Relaxed structures from a DFT study of one Ru atom on free-standing monolayer 1T-PtSe2 with one Pt vacancy

They can include metastable forms and reference structures, such as a clean host or a free molecule. Learned potentials proposed many of the starting structures, and made any amorphous part.

A slab (Pt15RuSe32), relaxed in r2SCAN+rVV10:
48
Lattice="14.737 0 0 -7.3685 12.7626 0 0 0 17" pbc="T T F"
Se 12.824 0.867 6.496
Se 3.775 10.427 6.669
Se 5.487 0.989 6.841
Se 9.224 1.002 6.808
Se 1.864 1.108 6.807
Se 1.844 7.317 6.768
Se 5.571 7.344 6.808
Se -1.839 7.367 6.849
Se 9.178 7.383 6.83
Se -3.749 10.559 6.811
Se -0.011 10.563 6.779
Se 3.655 4.132 6.865
Se 7.379 4.138 6.865
Se -0.022 4.218 6.896
Se 11.051 4.204 6.865
Se 7.37 12.272 7.651
Pt 12.882 2.889 7.958
Pt 1.879 9.488 8.046
Pt 3.72 12.62 8.005
Pt 3.693 6.294 8.126
Pt 5.536 9.426 8.14
Pt -1.862 9.519 8.131
Pt -3.741 12.699 8.142
Pt 0.001 12.683 8.124
Pt 5.51 3.097 8.183
Pt 9.223 3.111 8.187
Pt 7.386 6.273 8.173
Pt 11.073 6.311 8.2
Pt 0.015 6.359 8.192
Pt 9.21 9.459 8.196
Pt 1.773 3.148 8.272
Se 5.533 11.546 9.339
Se 11.143 2.018 9.442
Se 3.653 8.425 9.419
Se -5.552 11.572 9.444
Se -1.882 11.644 9.446
Se 1.907 11.607 9.372
Se 3.658 2.036 9.531
Se 7.369 2.019 9.493
Se 5.523 5.237 9.489
Se 9.24 5.234 9.516
Se 1.845 5.292 9.524
Se 7.367 8.417 9.478
Se -3.661 8.459 9.491
Se 0.045 8.531 9.456
Se -0.179 2.291 9.635
Se -1.752 5.735 9.847
Ru -1.939 3.571 10.504

A slab (Pt15RuSe32), relaxed in r2SCAN+rVV10:
48
Lattice="14.737 0 0 -7.3685 12.7626 0 0 0 17" pbc="T T F"
Se 2.124 1.107 6.929
Se 12.619 1.108 6.929
Se 5.541 1.052 7.092
Se 9.203 1.053 7.091
Se 0.004 4.132 7.143
Se 0.003 10.553 7.145
Se 3.703 4.231 7.168
Se 11.041 4.232 7.169
Se 7.372 4.262 7.195
Se -1.846 7.358 7.19
Se 1.853 7.357 7.189
Se -3.749 10.535 7.221
Se 3.756 10.536 7.219
Se 5.557 7.471 7.306
Se 9.188 7.472 7.308
Se 7.373 12.296 7.316
Pt 1.844 3.045 8.439
Pt 12.9 3.045 8.439
Pt -3.625 12.711 8.448
Pt 0.004 12.707 8.44
Pt 3.632 12.712 8.446
Pt 5.538 3.155 8.481
Pt 9.206 3.155 8.481
Pt 0.004 6.268 8.485
Pt -1.842 9.493 8.497
Pt 1.85 9.493 8.496
Pt 3.677 6.317 8.553
Pt 7.372 6.35 8.598
Pt 11.067 6.318 8.554
Pt 5.507 9.524 8.73
Pt 9.236 9.524 8.733
Ru 7.373 12.275 9.538
Se 0.004 1.892 9.822
Se 3.705 2.057 9.79
Se 7.372 2.06 9.785
Se 11.04 2.057 9.79
Se -1.8 5.151 9.816
Se 1.807 5.151 9.815
Se 0.004 8.405 9.818
Se -1.819 11.649 9.781
Se 1.826 11.649 9.78
Se 5.52 5.246 9.873
Se 9.224 5.246 9.873
Se -3.57 8.404 9.917
Se 3.578 8.404 9.915
Se 7.371 8.476 9.988
Se -5.168 11.596 10.071
Se 5.177 11.596 10.068

A slab (Pt15RuSe32), relaxed in r2SCAN+rVV10:
48
Lattice="14.737 0 0 -7.3685 12.7626 0 0 0 17" pbc="T T F"
Ru 10.808 0.1 6.454
Se 8.931 1.184 7.178
Se 12.789 0.985 7.396
Se 11.071 4.182 7.432
Se -1.811 7.384 7.447
Se 1.888 7.378 7.438
Se 0.01 10.599 7.424
Se 3.752 10.652 7.444
Se 1.917 0.99 7.53
Se 5.492 1.005 7.508
Se 0.046 4.177 7.455
Se 3.71 4.188 7.5
Se 7.373 4.239 7.502
Se -3.699 10.577 7.527
Se 9.225 7.444 7.555
Se 5.622 7.478 7.605
Pt 1.863 9.538 8.726
Pt 1.859 3.121 8.836
Pt 5.551 3.139 8.831
Pt 9.244 3.1 8.761
Pt 12.91 3.123 8.757
Pt -3.633 6.306 8.799
Pt 0.04 6.318 8.772
Pt 3.713 6.34 8.817
Pt -1.813 9.506 8.788
Pt 0.041 12.716 8.758
Pt 7.433 6.322 8.895
Se 7.501 12.384 8.923
Pt -3.639 12.694 8.881
Pt -5.436 9.479 8.963
Pt 3.978 12.548 9.033
Pt 5.618 9.456 9.087
Se 11.094 2.04 10.094
Se 7.416 2.058 10.114
Se -1.792 5.233 10.087
Se 1.86 5.259 10.117
Se 0.067 8.445 10.093
Se 3.578 8.457 10.147
Se 1.884 11.642 10.083
Se 3.717 2.081 10.181
Se -0.009 2.273 10.24
Se 9.301 5.215 10.156
Se 5.547 5.266 10.168
Se -3.523 8.377 10.194
Se -1.781 11.606 10.156
Se 7.502 8.432 10.252
Se -5.406 11.571 10.277
Se 5.607 11.433 10.546

A slab (Pt15RuSe32), relaxed in r2SCAN+rVV10:
48
Lattice="14.737 0 0 -7.3685 12.7626 0 0 0 17" pbc="T T F"
Se 5.518 1.03 7.139
Se 9.226 1.03 7.139
Se 1.97 1.111 7.062
Se 12.774 1.11 7.061
Se 0.004 4.215 7.132
Se 3.695 4.203 7.116
Se 11.049 4.203 7.116
Se -1.839 7.407 7.119
Se 1.846 7.407 7.119
Ru 7.372 10.394 7.135
Se 0.004 10.613 7.117
Se 3.745 10.597 7.149
Se 7.372 4.233 7.154
Se 5.572 7.458 7.157
Se 9.171 7.459 7.157
Se -3.738 10.597 7.15
Se 7.373 12.396 8.196
Pt 3.682 6.344 8.448
Pt 11.062 6.344 8.448
Pt -1.844 9.536 8.443
Pt 1.851 9.536 8.443
Pt 1.837 3.152 8.47
Pt 5.529 3.156 8.469
Pt 9.216 3.156 8.469
Pt 12.907 3.151 8.469
Pt 0.004 6.346 8.455
Pt 7.372 6.352 8.499
Pt -3.684 12.732 8.469
Pt 0.004 12.727 8.462
Pt 3.692 12.731 8.468
Pt -5.497 9.528 8.572
Pt 5.504 9.527 8.571
Se 3.687 2.092 9.797
Se 7.372 2.089 9.794
Se 11.057 2.092 9.796
Se -1.847 5.29 9.773
Se 1.853 5.29 9.774
Se 5.516 5.285 9.794
Se 9.228 5.285 9.793
Se -3.577 8.416 9.849
Se 3.584 8.416 9.849
Se 0.004 8.482 9.763
Se -1.853 11.655 9.783
Se 1.86 11.655 9.783
Se 0.004 2.379 9.939
Se 7.372 8.476 9.858
Se -5.413 11.6 9.883
Se 5.422 11.6 9.881

A slab (Pt15RuSe32), relaxed in r2SCAN+rVV10:
48
Lattice="14.737 0 0 -7.3685 12.7626 0 0 0 17" pbc="T T F"
Se 12.844 1.093 7.076
Se 1.808 1.074 7.24
Se 5.526 1.058 7.234
Se 9.225 1.052 7.225
Se 7.378 4.248 7.228
Se 11.07 4.247 7.225
Se 0.017 4.252 7.224
Se 3.699 4.253 7.225
Se -1.842 7.445 7.224
Se 1.843 7.444 7.236
Se 5.534 7.432 7.225
Se 9.215 7.447 7.234
Se -3.699 10.644 7.226
Se 0 10.635 7.224
Se 3.695 10.621 7.224
Se 7.342 10.659 7.24
Ru 14.562 0.101 8.51
Pt -1.821 3.168 8.533
Pt 9.225 3.182 8.547
Pt -1.85 9.576 8.546
Pt 3.714 12.755 8.533
Pt 3.66 0.006 8.552
Pt 1.85 3.196 8.563
Pt 5.533 3.186 8.558
Pt -3.677 6.375 8.554
Pt 0.003 6.379 8.555
Pt 3.689 6.378 8.556
Pt 7.376 6.378 8.558
Pt 1.845 9.57 8.555
Pt 5.526 9.561 8.563
Pt 9.193 9.59 8.552
Pt 0.009 12.759 8.554
Se -5.601 11.741 9.835
Se 0.031 2.147 9.924
Se 3.687 2.127 9.882
Se 7.383 2.125 9.879
Se 11.077 2.113 9.869
Se -1.832 5.289 9.867
Se 1.847 5.328 9.889
Se 5.531 5.315 9.881
Se 9.219 5.306 9.879
Se -3.69 8.513 9.873
Se -0.007 8.512 9.878
Se 3.678 8.498 9.889
Se 7.37 8.505 9.882
Se -1.849 11.702 9.873
Se 1.873 11.704 9.867
Se 5.524 11.662 9.924

A slab (Pt15RuSe32, net moment 2 μB), relaxed in r2SCAN+rVV10:
48
Lattice="14.737 0 0 -7.3685 12.7626 0 0 0 17" pbc="T T F"
Se 5.561 1.072 6.42
Se 9.171 1.072 6.419
Se -0.002 4.234 6.431
Se 3.691 4.248 6.427
Se 7.366 4.229 6.429
Se 11.041 4.248 6.426
Se -1.855 7.447 6.409
Se 1.852 7.446 6.41
Se -0.002 10.631 6.433
Se 5.557 7.496 6.472
Se 9.175 7.496 6.471
Se -3.775 10.625 6.476
Se 3.771 10.624 6.475
Se 1.67 0.934 6.626
Se 13.065 0.933 6.625
Pt -0.002 6.383 7.729
Pt 3.688 6.384 7.75
Pt 11.045 6.383 7.748
Pt -1.869 9.57 7.746
Pt 1.865 9.571 7.746
Pt 3.689 0.017 7.768
Pt 11.044 0.017 7.765
Pt -1.824 3.175 7.779
Pt 1.82 3.176 7.781
Pt 5.527 3.185 7.762
Pt 9.205 3.185 7.76
Pt 7.366 6.366 7.772
Pt -0.002 12.749 7.775
Pt 5.561 9.536 7.894
Pt 9.171 9.535 7.895
Ru 7.368 12.727 8.293
Se 3.682 2.125 9.092
Se 7.367 2.122 9.102
Se 11.05 2.125 9.09
Se -1.837 5.328 9.064
Se 1.833 5.328 9.066
Se 5.519 5.305 9.085
Se 9.214 5.305 9.084
Se -3.605 8.45 9.123
Se -0.002 8.498 9.066
Se 3.601 8.451 9.123
Se -1.843 11.696 9.079
Se 1.84 11.696 9.079
Se -0.003 2.217 9.175
Se 7.366 8.467 9.159
Se -5.33 11.554 9.244
Se 5.328 11.557 9.241
Se 7.369 11.94 10.591

A slab (Pt15RuSe32), relaxed in r2SCAN+rVV10:
48
Lattice="14.737 0 0 -7.3685 12.7626 0 0 0 17" pbc="T T F"
Se -1.853 7.395 6.582
Se 1.848 7.394 6.582
Se 5.577 7.396 6.61
Se 9.155 7.396 6.61
Se -0.003 10.591 6.616
Se 5.481 0.992 6.695
Se 9.249 0.993 6.694
Se 3.665 4.124 6.668
Se 7.366 4.148 6.667
Se 11.067 4.124 6.668
Se -0.002 4.191 6.714
Se -3.782 10.605 6.657
Se 3.777 10.606 6.656
Se 1.626 0.892 6.993
Se 13.108 0.889 6.994
Pt 3.7 6.328 7.909
Pt 11.032 6.328 7.91
Pt -0.003 6.368 7.944
Pt -1.879 9.527 7.914
Pt 1.874 9.527 7.913
Pt 5.515 3.107 8.016
Pt 9.217 3.107 8.016
Pt 7.366 6.297 7.971
Pt 5.587 9.492 8.006
Pt 9.145 9.493 8.007
Pt -0.003 12.69 7.983
Pt -1.825 3.17 8.114
Pt 1.821 3.171 8.114
Pt -3.716 12.683 8.074
Pt 3.711 12.683 8.072
Ru 7.369 12.159 8.258
Se -0.002 8.487 9.248
Se 7.366 2.048 9.333
Se 5.51 5.262 9.29
Se 9.222 5.263 9.291
Se -1.88 5.379 9.289
Se 1.875 5.381 9.29
Se -3.65 8.415 9.253
Se 3.645 8.415 9.252
Se 7.366 8.409 9.307
Se -1.832 11.61 9.296
Se 1.827 11.61 9.296
Se 3.677 2.066 9.398
Se 11.055 2.065 9.398
Se -5.378 11.435 9.467
Se 5.377 11.439 9.463
Se -0.002 2.804 9.755
Se 0.01 0.61 10.418

A slab (Pt15RuSe32, net moment 2 μB), relaxed in r2SCAN+rVV10:
48
Lattice="14.737 0 0 -7.3685 12.7626 0 0 0 17" pbc="T T F"
Se 2.117 1.128 6.93
Se 12.615 1.128 6.93
Se 5.535 1.076 7.091
Se 9.198 1.076 7.091
Se -0.002 4.152 7.144
Se -0.002 10.575 7.144
Se 3.695 4.253 7.168
Se 7.366 4.284 7.195
Se 11.037 4.253 7.168
Se -1.851 7.379 7.188
Se 1.846 7.379 7.188
Se -3.753 10.559 7.218
Se 3.748 10.559 7.218
Se 5.55 7.493 7.305
Se 9.183 7.494 7.305
Se 7.366 12.313 7.317
Pt 1.838 3.065 8.44
Pt 12.895 3.065 8.44
Pt -3.63 12.734 8.447
Pt -0.002 12.73 8.438
Pt 3.626 12.734 8.446
Pt 5.532 3.177 8.481
Pt 9.201 3.177 8.481
Pt -0.002 6.289 8.485
Pt -1.848 9.515 8.495
Pt 1.843 9.515 8.495
Pt 3.671 6.339 8.552
Pt 11.061 6.34 8.552
Pt 7.366 6.373 8.597
Pt -5.505 9.547 8.729
Pt 5.501 9.547 8.728
Ru 7.367 12.289 9.54
Se -0.002 1.908 9.823
Se 3.699 2.078 9.791
Se 7.366 2.083 9.784
Se 11.033 2.078 9.791
Se -1.806 5.172 9.815
Se 1.801 5.172 9.815
Se -0.002 8.427 9.817
Se -1.824 11.672 9.779
Se 1.82 11.672 9.779
Se 5.515 5.269 9.872
Se 9.218 5.269 9.872
Se -3.577 8.427 9.914
Se 3.572 8.427 9.914
Se 7.366 8.5 9.985
Se -5.171 11.616 10.07
Se 5.168 11.616 10.069

A slab (Pt15RuSe32, net moment 2 μB), relaxed in r2SCAN+rVV10:
48
Lattice="14.737 0 0 -7.3685 12.7626 0 0 0 17" pbc="T T F"
Se 12.433 1.242 6.894
Se 2.158 1.2 7.008
Se 9.138 1.028 7.228
Se 5.591 1.056 7.213
Se -0.026 4.207 7.238
Se 3.731 4.258 7.209
Se 7.349 4.258 7.236
Se 11.016 4.256 7.228
Se -1.846 7.401 7.24
Se -3.664 10.558 7.212
Se 1.842 7.404 7.262
Se 9.187 7.444 7.279
Se 5.528 7.451 7.3
Se 0.005 10.589 7.263
Se 3.698 10.572 7.308
Se -6.894 12.166 7.819
Pt 1.854 3.13 8.519
Pt -3.594 12.738 8.494
Pt 5.537 3.174 8.562
Pt 9.191 3.165 8.56
Pt 12.859 3.202 8.588
Pt -0.009 6.332 8.567
Pt 3.676 6.348 8.601
Pt 7.362 6.365 8.601
Pt 11.038 6.359 8.58
Pt -1.845 9.517 8.574
Pt 1.841 9.518 8.605
Pt 9.262 9.479 8.641
Pt -0.026 12.721 8.592
Pt 3.564 12.695 8.6
Pt 5.504 9.503 8.719
Ru 13.562 0.544 8.806
Se -5.5 11.683 9.735
Se 3.71 2.081 9.863
Se 7.358 2.102 9.898
Se 11.007 2.098 9.921
Se 1.815 5.222 9.884
Se -1.849 5.32 9.924
Se 5.521 5.287 9.918
Se 9.203 5.285 9.902
Se -0.017 8.432 9.932
Se 7.396 8.496 9.933
Se -1.87 11.631 9.912
Se -0.015 2.216 9.969
Se -3.575 8.425 9.974
Se 3.593 8.42 9.98
Se 1.767 11.628 9.96
Se 5.275 11.555 10.106

A slab (Pt15RuSe32, net moment 2 μB), relaxed in r2SCAN+rVV10:
48
Lattice="14.737 0 0 -7.3685 12.7626 0 0 0 17" pbc="T T F"
Se 7.366 4.131 6.649
Se 5.565 7.347 6.56
Se 9.167 7.347 6.56
Se -1.843 7.387 6.605
Se 1.838 7.388 6.605
Se -3.741 10.591 6.648
Se -0.002 10.58 6.637
Se 3.736 10.591 6.648
Se 5.487 0.992 6.687
Se 9.245 0.992 6.687
Se 3.666 4.139 6.674
Se 11.066 4.139 6.674
Se -0.002 4.203 6.722
Se 1.653 0.931 6.96
Se 13.079 0.931 6.96
Pt 3.697 6.332 7.928
Pt 7.366 6.28 7.935
Pt 11.035 6.332 7.928
Pt -1.86 9.517 7.945
Pt 1.856 9.517 7.945
Pt 5.515 3.105 8.009
Pt 9.217 3.105 8.009
Pt -0.002 6.361 7.977
Pt 5.52 9.448 7.974
Pt 9.213 9.448 7.974
Pt -0.002 12.691 7.982
Pt -1.831 3.179 8.111
Pt 1.827 3.179 8.112
Pt -3.706 12.678 8.052
Pt 3.701 12.678 8.052
Ru 7.366 12.317 8.31
Se 7.366 8.402 9.245
Se 7.366 2.048 9.326
Se 5.521 5.261 9.283
Se 9.212 5.261 9.283
Se -1.88 5.377 9.325
Se 1.875 5.377 9.325
Se -3.668 8.422 9.25
Se 3.663 8.422 9.25
Se -0.002 8.481 9.284
Se -1.83 11.616 9.305
Se 1.825 11.616 9.305
Se 3.674 2.056 9.384
Se 11.059 2.056 9.384
Se -5.394 11.413 9.41
Se 5.389 11.413 9.409
Se -0.002 2.833 9.756
Se -0.002 0.649 10.44

A slab (Pt15RuSe32), relaxed in r2SCAN+rVV10:
48
Lattice="14.737 0 0 -7.3685 12.7626 0 0 0 17" pbc="T T F"
Se 5.488 1.106 7.129
Se 9.208 1.104 7.137
Se 12.858 1.149 7.075
Se -0.031 4.304 7.12
Se 3.646 4.295 7.129
Se 7.33 4.296 7.125
Se 11.013 4.311 7.114
Se -1.87 7.494 7.122
Se 1.819 7.502 7.124
Se 5.504 7.518 7.136
Se 9.184 7.479 7.115
Se -3.713 10.68 7.121
Se -0.018 10.683 7.124
Se 3.677 10.695 7.134
Se 7.366 10.66 7.078
Se 1.737 1.067 7.164
Pt 3.628 0.04 8.45
Pt 7.345 0.049 8.449
Pt -1.875 3.247 8.438
Pt 1.793 3.219 8.449
Pt 9.182 3.237 8.449
Pt -3.712 6.43 8.449
Pt -0.025 6.431 8.445
Pt 3.659 6.432 8.448
Pt 7.339 6.429 8.448
Pt -5.55 9.612 8.44
Pt -1.868 9.622 8.446
Pt 11.051 0.053 8.469
Pt 5.487 3.232 8.456
Pt 1.824 9.626 8.456
Pt 5.515 9.638 8.47
Ru 7.16 12.711 8.488
Se -0.058 2.15 9.761
Se 3.637 2.164 9.776
Se 7.336 2.173 9.779
Se 11.032 2.186 9.778
Se -1.866 5.375 9.778
Se 1.815 5.36 9.768
Se 5.494 5.362 9.779
Se 9.179 5.364 9.768
Se -3.702 8.556 9.779
Se -0.022 8.559 9.775
Se 3.669 8.56 9.778
Se 7.353 8.555 9.779
Se -5.594 11.735 9.761
Se -1.875 11.751 9.769
Se 1.825 11.756 9.777
Se 5.444 11.714 9.925

A slab (Pt15RuSe32, net moment 4 μB), relaxed in r2SCAN+rVV10:
48
Lattice="14.737 0 0 -7.3685 12.7626 0 0 0 17" pbc="T T F"
Se 5.491 1.09 7.129
Se 9.213 1.088 7.134
Se 12.864 1.131 7.075
Se -0.026 4.288 7.12
Se 3.65 4.279 7.129
Se 7.333 4.28 7.124
Se 11.018 4.295 7.113
Se -1.866 7.477 7.121
Se 1.823 7.486 7.123
Se 5.509 7.502 7.135
Se 9.188 7.464 7.114
Se 7.372 10.643 7.076
Se -3.709 10.665 7.121
Se -0.014 10.667 7.123
Se 3.68 10.68 7.132
Se 1.74 1.051 7.166
Pt 3.632 0.024 8.45
Pt 7.349 0.033 8.447
Pt 1.797 3.202 8.449
Pt 9.186 3.221 8.447
Pt 12.866 3.231 8.437
Pt -0.021 6.415 8.444
Pt 3.663 6.417 8.447
Pt 7.343 6.413 8.447
Pt 11.029 6.414 8.447
Pt -1.864 9.606 8.444
Pt 9.191 9.596 8.439
Pt 11.055 0.037 8.468
Pt 5.49 3.216 8.455
Pt 1.828 9.61 8.454
Pt 5.52 9.623 8.467
Ru 7.166 12.691 8.489
Se -0.055 2.132 9.759
Se 3.641 2.148 9.776
Se 7.34 2.157 9.777
Se 11.035 2.171 9.777
Se 1.819 5.344 9.768
Se 5.498 5.346 9.778
Se 9.183 5.347 9.767
Se -1.862 5.359 9.777
Se -3.698 8.539 9.778
Se -0.019 8.544 9.774
Se 3.673 8.546 9.776
Se 7.357 8.54 9.778
Se -5.589 11.718 9.762
Se -1.87 11.735 9.768
Se 1.828 11.741 9.776
Se 5.447 11.699 9.925
